Relaxed structures from a DFT study of gaseous NbOF2; name: difluorooxoniobium

They can include metastable forms and fragments. An ion may have rearranged or come apart. Learned potentials proposed many of the starting structures.

The neutral form of NbOF2 (2 F, 1 Nb and 1 O atoms, doublet), relaxed in ωB97X-D3(BJ):
4
pbc="F F F"
Nb -0.056 0.123 0.092
O 0.349 0.976 -1.302
F 1.401 -0.295 1.211
F -1.694 -0.804 -0.001

The cation of NbOF2 (2 F, 1 Nb and 1 O atoms, charge +1, singlet), relaxed in ωB97X-D3(BJ):
4
pbc="F F F"
Nb 0.176 -0.191 -0.362
O -0.003 1.422 -0.609
F 1.31 -0.376 1.038
F -1.483 -0.855 -0.068

The anion of NbOF2 (2 F, 1 Nb and 1 O atoms, charge -1, singlet), relaxed in ωB97X-D3(BJ):
4
pbc="F F F"
Nb -0.003 -0.007 0.01
O 0.414 0.87 -1.408
F 1.394 -0.159 1.338
F -1.805 -0.704 0.06
